Relaxed structures from a DFT study of P on N's site at the threading screw (c-type) dislocation in GaN (P63mc)

They can include metastable forms and reference structures, such as a clean host or a free molecule. Learned potentials proposed many of the starting structures, and made any amorphous part.

The defect in the dipole's cell (Ga336N335P, charge -2), relaxed in r2SCAN:
672
Lattice="17.5781 -19.2567 2.5678 20.6375 19.2567 -2.5087 0 0 10.3674" pbc="T T T"
N 15.399 13.278 -1.386
N 16.972 10.526 -1.334
N 23.311 10.569 -1.305
N 24.896 13.333 -1.294
N 20.141 10.55 -1.241
N 18.556 13.305 -1.187
N 21.725 13.325 -1.161
N 23.297 16.094 -0.992
Ga 13.748 8.694 -0.911
Ga 26.518 8.738 -0.893
N 20.129 16.08 -0.949
Ga 15.352 11.437 -0.792
Ga 15.341 5.947 -0.653
Ga 24.91 6.003 -0.681
Ga 16.941 8.696 -0.678
Ga 23.324 8.735 -0.668
Ga 24.924 11.481 -0.734
Ga 20.133 8.716 -0.595
Ga 18.539 11.454 -0.615
Ga 21.73 11.472 -0.596
Ga 16.946 14.197 -0.568
Ga 18.538 5.962 -0.504
Ga 21.728 5.98 -0.509
Ga 20.132 14.211 -0.459
Ga 23.324 14.224 -0.51
N 4.247 3.241 -0.253
Ga 16.949 3.213 -0.321
Ga 20.137 3.226 -0.272
Ga 23.317 3.247 -0.338
Ga 18.534 16.953 -0.242
Ga 21.712 16.965 -0.226
Ga 12.196 0.464 0.026
Ga 15.379 0.467 -0.002
Ga 18.558 0.47 0.012
Ga 21.722 0.484 0.023
Ga 24.864 0.513 -0.006
N 32.814 3.216 -0.008
N 7.491 3.23 0.055
N 9.262 0.385 0.234
Ga 2.633 2.288 0.229
Ga 17.004 -2.284 0.329
Ga 23.381 -2.266 0.396
Ga 5.827 2.287 0.351
Ga 34.458 2.262 0.375
N 28.28 -3.155 0.522
Ga 13.823 -2.282 0.485
N 9.049 5.95 0.503
N 31.242 5.993 0.46
Ga 26.581 -2.214 0.641
Ga 31.24 2.254 0.636
N 29.599 3.282 0.604
N 10.617 8.7 0.702
N 29.656 8.743 0.728
Ga 24.978 -5.018 0.799
N 8.947 -3.143 0.774
N 10.735 3.216 0.804
Ga 32.87 5.022 0.835
N 7.429 -5.92 0.916
Ga 12.242 -5.02 0.908
Ga 10.633 -2.241 0.938
Ga 9.049 2.384 0.866
Ga 7.392 5.03 0.872
N 28.057 5.99 0.92
N 12.22 5.943 0.974
N 13.791 8.693 1.045
Ga 10.65 -7.765 1.137
Ga 26.566 -7.784 1.093
N 26.478 8.745 1.063
Ga 28.152 -5.001 1.206
N 31.443 -3.219 1.156
Ga 8.982 7.776 1.154
N 15.393 11.43 1.16
N 24.895 11.503 1.221
N 5.814 -3.162 1.313
N 26.455 3.233 1.32
Ga 29.721 5.067 1.295
N 15.369 5.919 1.303
N 24.88 5.982 1.272
N 16.963 8.683 1.275
N 23.303 8.733 1.285
N 18.553 11.461 1.338
Ga 9.063 -4.981 1.361
N 13.8 3.136 1.442
Ga 10.58 5.023 1.391
N 21.722 5.951 1.445
N 20.134 8.707 1.358
N 21.721 11.485 1.357
N 16.979 14.216 1.385
N 23.308 14.256 1.444
Ga 7.477 -7.765 1.494
Ga 29.738 -7.796 1.457
N 34.549 -3.187 1.519
N 18.547 5.933 1.45
Ga 12.161 7.783 1.542
Ga 28.111 7.821 1.537
N 20.138 14.236 1.494
Ga 29.827 -2.308 1.587
N 16.968 3.165 1.635
N 23.324 3.183 1.619
Ga 31.349 -5.074 1.695
N 7.163 -0.371 1.663
P 28.342 0.237 1.721
N 20.146 3.18 1.684
Ga 13.755 10.53 1.654
Ga 26.52 10.575 1.713
N 18.552 16.991 1.712
N 21.716 17.003 1.728
Ga 5.877 -5.028 1.782
N 4.169 -0.389 1.804
Ga 28.125 2.455 1.798
Ga 26.508 5.098 1.809
Ga 15.344 7.779 1.844
Ga 24.92 7.829 1.846
Ga 15.375 13.244 1.849
Ga 7.398 -2.252 1.887
N 1.036 -0.41 1.85
N 32.957 -0.397 1.854
N 36.1 -0.417 1.915
Ga 13.748 5.025 1.872
Ga 16.952 10.52 1.898
Ga 23.33 10.568 1.926
Ga 24.929 13.323 1.935
N 29.877 -0.391 1.985
N 12.247 0.285 1.982
N 15.407 0.394 1.954
N 18.576 0.418 1.967
N 21.747 0.425 1.979
N 24.93 0.396 1.967
Ga 18.542 7.788 2.001
Ga 21.734 7.807 2.002
Ga 20.14 10.546 1.99
Ga 18.546 13.283 2.044
Ga 12.227 2.218 2.057
Ga 16.945 5.04 2.102
Ga 23.331 5.062 2.084
Ga 21.734 13.305 2.069
N 18.612 -16.022 2.247
Ga 4.253 -2.278 2.186
Ga 32.946 -2.306 2.155
N 2.621 2.353 2.185
Ga 20.14 5.051 2.166
Ga 23.324 16.059 2.236
N 15.401 -16.029 2.298
N 17.011 -2.337 2.283
N 20.196 -2.329 2.27
Ga 8.806 0.346 2.31
Ga 15.377 2.288 2.322
Ga 24.938 2.308 2.283
N 34.455 2.341 2.334
N 5.803 2.381 2.3
Ga 20.132 16.041 2.281
N 13.835 -2.363 2.436
N 23.388 -2.336 2.356
Ga 18.558 2.3 2.403
Ga 21.744 2.31 2.401
N 17.002 -13.289 2.498
N 20.21 -13.286 2.509
N 18.607 -5.074 2.49
N 21.8 -5.072 2.545
N 13.793 -13.288 2.645
N 18.606 -10.551 2.606
N 17.008 -7.814 2.631
N 20.207 -7.812 2.622
N 15.417 -5.08 2.586
N 26.585 -2.44 2.63
Ga 2.609 0.463 2.587
Ga 5.721 0.476 2.583
N 31.245 2.397 2.613
N 23.423 -13.291 2.692
N 15.403 -10.551 2.681
N 21.81 -10.553 2.687
Ga 16.996 -0.454 2.706
Ga 20.164 -0.447 2.711
Ga 23.329 -0.441 2.739
Ga 34.526 0.44 2.679
Ga 31.489 0.527 2.701
Ga 37.673 0.454 2.663
Ga 17.016 -16.974 2.797
N 13.813 -7.812 2.793
N 23.403 -7.819 2.764
N 24.986 -5.096 2.753
Ga 13.841 -0.461 2.759
Ga 26.427 -0.546 2.848
N 8.958 2.27 2.821
N 7.42 5.061 2.826
N 32.847 5.083 2.791
N 25.012 -10.556 2.922
N 12.205 -10.527 2.903
N 12.231 -5.088 2.86
N 10.678 -2.421 2.897
N 26.597 -7.812 3.048
Ga 18.606 -3.204 2.985
Ga 21.783 -3.198 3.026
Ga 4.202 3.213 2.974
Ga 15.415 -14.228 3.118
Ga 18.605 -14.223 3.057
Ga 21.791 -14.222 3.146
N 10.61 -7.766 3.095
Ga 15.439 -3.211 3.071
Ga 10.717 -0.534 3.11
N 9.028 7.767 3.112
Ga 17.013 -11.473 3.235
Ga 20.197 -11.47 3.241
Ga 17.022 -5.963 3.207
Ga 20.198 -5.958 3.19
N 28.194 -5.089 3.161
Ga 24.949 -3.226 3.213
Ga 32.875 3.201 3.206
Ga 15.427 -8.721 3.341
Ga 18.608 -8.716 3.259
Ga 21.788 -8.718 3.33
Ga 23.37 -5.967 3.325
N 9.009 -4.989 3.321
Ga 7.376 3.179 3.269
N 29.631 5.048 3.258
Ga 13.826 -11.469 3.381
Ga 23.381 -11.472 3.406
N 29.784 -7.809 3.413
Ga 13.851 -5.972 3.384
Ga 12.3 -3.238 3.366
N 10.625 4.974 3.352
Ga 24.968 -8.72 3.547
N 7.431 -7.748 3.451
N 29.9 -2.531 3.528
N 12.202 7.753 3.5
N 28.064 7.81 3.494
Ga 12.239 -8.698 3.567
Ga 26.547 -5.968 3.622
N 31.42 -5.11 3.643
N 13.789 10.526 3.61
Ga 10.655 -11.45 3.672
Ga 10.654 -5.93 3.725
N 5.843 -4.976 3.741
Ga 28.159 -3.263 3.733
Ga 8.978 5.924 3.728
Ga 31.289 5.952 3.689
N 26.485 10.574 3.668
N 7.428 -2.17 3.846
N 27.919 2.326 3.811
N 13.794 4.986 3.829
N 26.442 5.073 3.762
N 15.375 7.763 3.8
N 24.887 7.82 3.799
N 15.382 13.294 3.8
Ga 9.063 -8.686 3.896
Ga 28.147 -8.721 3.879
Ga 29.619 3.222 3.877
Ga 10.57 8.696 3.929
N 16.967 10.532 3.85
N 20.138 10.553 3.943
N 23.309 10.571 3.88
N 24.895 13.334 3.891
Ga 29.745 -5.979 4.046
Ga 9.08 -3.162 3.979
N 12.243 2.176 4.002
Ga 10.566 3.139 3.999
N 23.297 5.044 4.037
N 18.551 7.779 3.953
N 21.721 7.798 3.955
Ga 29.701 8.726 3.955
N 18.549 13.31 3.998
N 21.722 13.327 4.023
Ga 7.478 -5.925 4.144
N 32.988 -2.282 4.102
N 4.255 -2.23 4.142
N 16.964 5.012 4.056
N 20.135 5.028 4.119
Ga 28.099 5.983 4.146
Ga 29.794 -0.712 4.158
N 24.858 2.281 4.233
Ga 12.152 5.93 4.202
N 20.119 16.083 4.236
N 23.294 16.095 4.192
N 15.382 2.246 4.275
Ga 13.747 8.696 4.273
Ga 26.517 8.737 4.292
Ga 31.396 -3.328 4.408
N 18.553 2.264 4.356
N 21.717 2.274 4.354
Ga 15.346 11.447 4.391
Ga 5.897 -3.173 4.539
N 2.649 0.503 4.54
N 5.85 0.537 4.515
Ga 15.341 5.948 4.531
Ga 24.907 6.005 4.506
Ga 16.939 8.7 4.505
Ga 23.322 8.737 4.517
Ga 24.923 11.482 4.45
N 31.352 0.403 4.644
N 34.515 0.48 4.634
N 37.683 0.493 4.617
Ga 26.471 3.289 4.574
Ga 20.132 8.718 4.589
Ga 18.535 11.458 4.569
Ga 21.728 11.474 4.588
Ga 16.936 14.204 4.615
Ga 34.53 -3.238 4.747
N 13.775 -0.51 4.714
N 16.972 -0.492 4.66
N 20.148 -0.485 4.665
N 23.298 -0.485 4.691
Ga 13.741 3.198 4.665
Ga 18.537 5.963 4.68
Ga 21.726 5.981 4.674
Ga 20.128 14.213 4.725
Ga 23.322 14.225 4.674
N 17.012 -16.916 4.754
N 26.378 -0.506 4.775
Ga 28 0.527 4.832
Ga 23.313 3.246 4.842
N 18.594 -3.23 4.94
Ga 7.507 -0.403 4.902
N 4.248 3.242 4.931
Ga 16.948 3.213 4.863
Ga 20.136 3.225 4.912
Ga 18.52 16.956 4.943
N 18.604 -14.174 5.011
N 15.391 -3.234 5.027
N 21.794 -3.228 4.983
Ga 4.261 -0.448 5.038
Ga 21.706 16.966 4.958
N 15.406 -14.178 5.073
N 21.8 -14.166 5.1
N 20.206 -5.968 5.144
Ga 1.063 -0.461 5.081
Ga 32.926 -0.516 5.09
Ga 36.1 -0.477 5.146
N 10.463 -0.407 5.09
N 17.005 -11.442 5.188
N 20.205 -11.44 5.194
N 18.606 -8.706 5.212
N 17.003 -5.969 5.161
N 24.992 -3.241 5.172
Ga 12.196 0.464 5.21
Ga 15.379 0.467 5.182
Ga 18.559 0.471 5.196
Ga 21.726 0.483 5.208
Ga 24.857 0.52 5.192
N 7.492 3.231 5.239
N 32.822 3.217 5.167
N 13.803 -11.441 5.336
N 15.403 -8.705 5.295
N 21.809 -8.71 5.284
N 13.795 -5.961 5.34
N 23.408 -5.975 5.282
N 12.166 -3.205 5.328
N 23.408 -11.45 5.36
N 9.262 0.386 5.418
Ga 2.634 2.289 5.413
Ga 15.421 -16.058 5.524
Ga 18.604 -16.049 5.476
N 12.199 -8.697 5.523
N 25.011 -8.721 5.504
Ga 17.002 -2.284 5.513
Ga 20.186 -2.281 5.499
Ga 5.827 2.287 5.535
N 10.607 -11.453 5.629
N 26.611 -5.964 5.582
Ga 23.369 -2.268 5.584
Ga 34.464 2.263 5.556
N 31.234 5.975 5.645
Ga 17.01 -13.303 5.728
Ga 20.192 -13.297 5.739
N 10.59 -5.931 5.684
Ga 18.606 -5.037 5.721
N 28.235 -3.189 5.689
Ga 13.823 -2.283 5.669
N 9.049 5.952 5.687
Ga 18.604 -10.546 5.837
N 28.195 -8.73 5.836
Ga 15.424 -5.038 5.817
Ga 21.79 -5.033 5.774
Ga 26.545 -2.268 5.817
Ga 31.267 2.246 5.816
N 29.598 3.221 5.82
Ga 13.83 -13.301 5.871
Ga 23.375 -13.303 5.919
Ga 15.421 -10.547 5.911
Ga 21.789 -10.547 5.918
N 9.019 -8.692 5.852
Ga 17.015 -7.793 5.862
Ga 20.199 -7.791 5.853
N 10.617 8.703 5.886
N 29.655 8.737 5.911
Ga 13.831 -7.789 6.024
Ga 23.383 -7.794 5.995
N 29.787 -5.959 6.004
Ga 24.966 -5.031 5.989
N 8.946 -3.144 5.958
N 10.736 3.217 5.988
Ga 32.871 5.019 6.021
Ga 12.238 -10.541 6.131
N 7.429 -5.92 6.1
Ga 12.242 -5.02 6.092
Ga 10.632 -2.241 6.122
Ga 9.049 2.385 6.05
Ga 7.393 5.031 6.056
N 28.058 5.974 6.1
Ga 24.975 -10.557 6.15
N 12.22 5.945 6.158
N 13.791 8.695 6.228
N 26.481 8.739 6.246
Ga 10.649 -7.766 6.322
Ga 26.563 -7.789 6.277
N 31.383 -3.179 6.34
Ga 8.983 7.778 6.338
N 15.391 11.435 6.343
Ga 28.143 -5.01 6.392
N 24.896 11.501 6.405
Ga 9.062 -4.981 6.545
N 5.813 -3.161 6.497
N 26.474 3.19 6.523
Ga 29.713 5.035 6.478
N 15.369 5.92 6.487
N 24.892 5.967 6.459
N 16.962 8.685 6.459
N 20.134 8.708 6.542
N 23.307 8.728 6.47
N 18.552 11.462 6.522
N 21.722 11.483 6.541
Ga 29.737 -7.795 6.64
N 13.8 3.137 6.625
Ga 10.58 5.024 6.575
N 18.548 5.933 6.634
N 21.723 5.952 6.628
N 16.979 14.22 6.568
N 23.308 14.255 6.628
Ga 7.476 -7.765 6.678
N 34.525 -3.177 6.703
Ga 29.727 -2.229 6.717
Ga 12.161 7.784 6.725
Ga 28.112 7.809 6.72
N 20.139 14.237 6.678
N 7.162 -0.37 6.847
N 28.263 0.358 6.841
N 16.969 3.165 6.819
N 23.32 3.189 6.799
Ga 13.755 10.532 6.838
Ga 31.327 -5.045 6.878
N 20.146 3.18 6.868
Ga 26.521 10.571 6.896
N 18.552 16.993 6.895
N 21.716 17.003 6.912
Ga 5.876 -5.028 6.966
N 1.028 -0.409 7.035
N 4.166 -0.389 6.988
Ga 28.13 2.303 6.964
Ga 26.523 5.068 6.993
Ga 15.344 7.78 7.028
Ga 24.926 7.82 7.028
Ga 15.373 13.25 7.029
Ga 7.397 -2.252 7.072
N 32.898 -0.387 7.052
N 36.078 -0.414 7.102
N 29.563 -0.284 7.134
N 15.409 0.394 7.138
N 24.949 0.424 7.142
Ga 13.748 5.025 7.056
Ga 16.951 10.523 7.08
Ga 23.332 10.565 7.11
Ga 24.929 13.322 7.119
N 12.248 0.285 7.166
N 18.581 0.418 7.151
N 21.762 0.426 7.164
Ga 12.228 2.218 7.241
Ga 18.542 7.789 7.184
Ga 21.735 7.807 7.186
Ga 20.139 10.546 7.174
Ga 18.545 13.284 7.227
Ga 32.908 -2.302 7.339
Ga 16.946 5.04 7.286
Ga 20.141 5.052 7.35
Ga 23.332 5.064 7.267
Ga 21.734 13.304 7.253
N 18.614 -16.021 7.431
Ga 4.25 -2.278 7.37
N 2.62 2.353 7.369
Ga 23.324 16.059 7.419
N 15.405 -16.027 7.481
N 17.014 -2.338 7.467
N 20.203 -2.328 7.455
N 23.406 -2.322 7.543
Ga 8.805 0.346 7.494
Ga 15.377 2.288 7.506
Ga 24.931 2.323 7.468
N 34.45 2.344 7.516
N 5.802 2.381 7.484
Ga 20.132 16.042 7.464
N 13.836 -2.363 7.62
Ga 18.558 2.3 7.586
Ga 21.744 2.311 7.585
N 17.002 -13.288 7.682
N 20.211 -13.284 7.693
N 18.61 -5.072 7.674
N 21.807 -5.065 7.728
N 13.792 -13.289 7.828
N 18.607 -10.549 7.79
N 17.009 -7.814 7.815
N 20.21 -7.809 7.806
N 15.418 -5.081 7.77
N 26.641 -2.368 7.787
Ga 2.604 0.463 7.771
Ga 5.719 0.476 7.767
Ga 31.384 0.544 7.85
Ga 37.661 0.454 7.847
N 31.245 2.424 7.804
N 23.424 -13.289 7.876
N 15.403 -10.551 7.864
N 21.813 -10.548 7.872
N 23.409 -7.804 7.95
N 25.003 -5.056 7.944
Ga 13.842 -0.461 7.942
Ga 16.999 -0.454 7.89
Ga 26.551 -0.45 7.89
Ga 20.173 -0.446 7.894
Ga 23.358 -0.43 7.928
Ga 34.493 0.443 7.867
Ga 17.019 -16.973 7.981
N 13.812 -7.813 7.977
N 12.231 -5.089 8.043
N 8.958 2.27 8.005
N 7.42 5.061 8.009
N 32.85 5.084 7.977
N 25.013 -10.551 8.106
N 12.201 -10.533 8.087
N 10.678 -2.421 8.081
Ga 18.606 -14.222 8.241
N 26.6 -7.8 8.233
Ga 18.611 -3.202 8.169
Ga 21.797 -3.191 8.21
Ga 4.202 3.213 8.158
Ga 15.417 -14.228 8.302
Ga 21.792 -14.22 8.33
N 10.609 -7.768 8.278
Ga 15.441 -3.211 8.255
Ga 10.717 -0.534 8.293
N 9.029 7.768 8.296
Ga 17.014 -11.472 8.419
Ga 20.199 -11.467 8.425
Ga 18.61 -8.714 8.443
Ga 17.024 -5.962 8.391
Ga 20.204 -5.954 8.374
N 28.2 -5.065 8.353
Ga 24.996 -3.169 8.395
Ga 32.879 3.202 8.399
N 29.634 5.064 8.433
Ga 15.428 -8.72 8.525
Ga 21.793 -8.71 8.514
Ga 23.384 -5.946 8.509
N 9.009 -4.99 8.505
Ga 12.301 -3.239 8.549
Ga 7.375 3.179 8.452
N 10.625 4.975 8.536
Ga 13.826 -11.47 8.565
Ga 23.382 -11.469 8.59
N 7.431 -7.75 8.635
N 29.785 -7.803 8.597
Ga 13.851 -5.973 8.568
Ga 24.972 -8.713 8.731
N 29.927 -2.486 8.665
N 12.202 7.753 8.683
N 28.065 7.812 8.676
Ga 12.238 -8.702 8.75
Ga 26.554 -5.953 8.807
N 31.417 -5.094 8.826
N 13.791 10.524 8.794
Ga 10.651 -11.461 8.855
Ga 10.654 -5.931 8.908
N 5.844 -4.977 8.924
Ga 28.191 -3.232 8.915
N 27.947 2.317 8.918
N 26.453 5.071 8.946
Ga 8.978 5.925 8.912
Ga 31.292 5.959 8.87
N 26.486 10.574 8.851
N 7.428 -2.17 9.03
Ga 29.644 3.24 9.028
N 13.794 4.986 9.013
N 15.376 7.762 8.983
N 24.89 7.817 8.982
Ga 9.062 -8.691 9.08
Ga 28.148 -8.716 9.063
N 18.553 7.777 9.137
N 21.723 7.797 9.139
Ga 10.57 8.697 9.113
Ga 29.702 8.728 9.138
Ga 29.748 -5.973 9.231
Ga 9.08 -3.163 9.163
Ga 29.709 -0.683 9.234
N 12.243 2.176 9.185
Ga 10.566 3.139 9.182
N 16.964 5.012 9.24
N 23.299 5.044 9.221
Ga 7.478 -5.927 9.327
N 32.992 -2.274 9.286
N 4.255 -2.231 9.325
N 20.136 5.028 9.303
Ga 28.105 5.988 9.332
N 24.863 2.289 9.419
Ga 12.152 5.93 9.385
N 15.382 2.246 9.459
N 18.554 2.265 9.54
N 21.72 2.277 9.538
Ga 31.397 -3.307 9.582
Ga 5.897 -3.174 9.723
N 2.648 0.503 9.723
N 5.85 0.536 9.699
Ga 26.486 3.285 9.732
N 16.971 -0.492 9.844
N 20.146 -0.485 9.847
N 26.343 -0.487 9.83
N 31.3 0.394 9.801
N 34.501 0.483 9.816
N 37.678 0.492 9.8
Ga 13.741 3.198 9.849
N 17.009 -16.916 9.937
Ga 34.53 -3.234 9.93
N 13.775 -0.51 9.898
N 23.292 -0.48 9.879
Ga 27.951 0.583 9.88
N 18.597 -3.229 10.123
Ga 7.507 -0.404 10.085
N 18.604 -14.174 10.195
N 15.392 -3.234 10.21
N 21.802 -3.226 10.166
Ga 4.26 -0.448 10.222
N 15.406 -14.179 10.257
N 21.8 -14.165 10.284
N 17.004 -5.969 10.344
N 20.209 -5.967 10.328
Ga 1.06 -0.46 10.263
Ga 32.893 -0.503 10.255
Ga 36.09 -0.474 10.325
N 10.464 -0.407 10.273
N 17.005 -11.442 10.372
N 20.207 -11.439 10.378
N 18.608 -8.705 10.396
N 25.027 -3.213 10.356
N 13.805 -11.439 10.519
N 23.409 -11.449 10.544
N 15.404 -8.704 10.478
N 21.812 -8.706 10.467
N 13.796 -5.961 10.523
N 23.416 -5.965 10.464
N 12.166 -3.205 10.512
Ga 15.418 -16.059 10.708
Ga 18.602 -16.05 10.659
N 12.2 -8.695 10.706
N 25.014 -8.716 10.688
Ga 20.19 -2.28 10.681
N 10.609 -11.448 10.811
N 26.622 -5.955 10.766
Ga 17.01 -13.303 10.911
Ga 20.193 -13.297 10.923
N 10.591 -5.931 10.867
Ga 18.607 -5.036 10.904
Ga 18.605 -10.546 11.021
N 9.02 -8.69 11.036
N 28.196 -8.729 11.02
Ga 17.016 -7.792 11.046
Ga 20.201 -7.79 11.036
Ga 15.425 -5.038 11
Ga 21.794 -5.031 10.957
Ga 13.832 -13.299 11.055
Ga 23.376 -13.303 11.102
Ga 15.423 -10.547 11.094
Ga 21.79 -10.545 11.101
Ga 13.832 -7.788 11.207
Ga 23.386 -7.789 11.177
N 29.795 -5.959 11.188
Ga 24.976 -10.554 11.334
Ga 12.24 -10.538 11.314
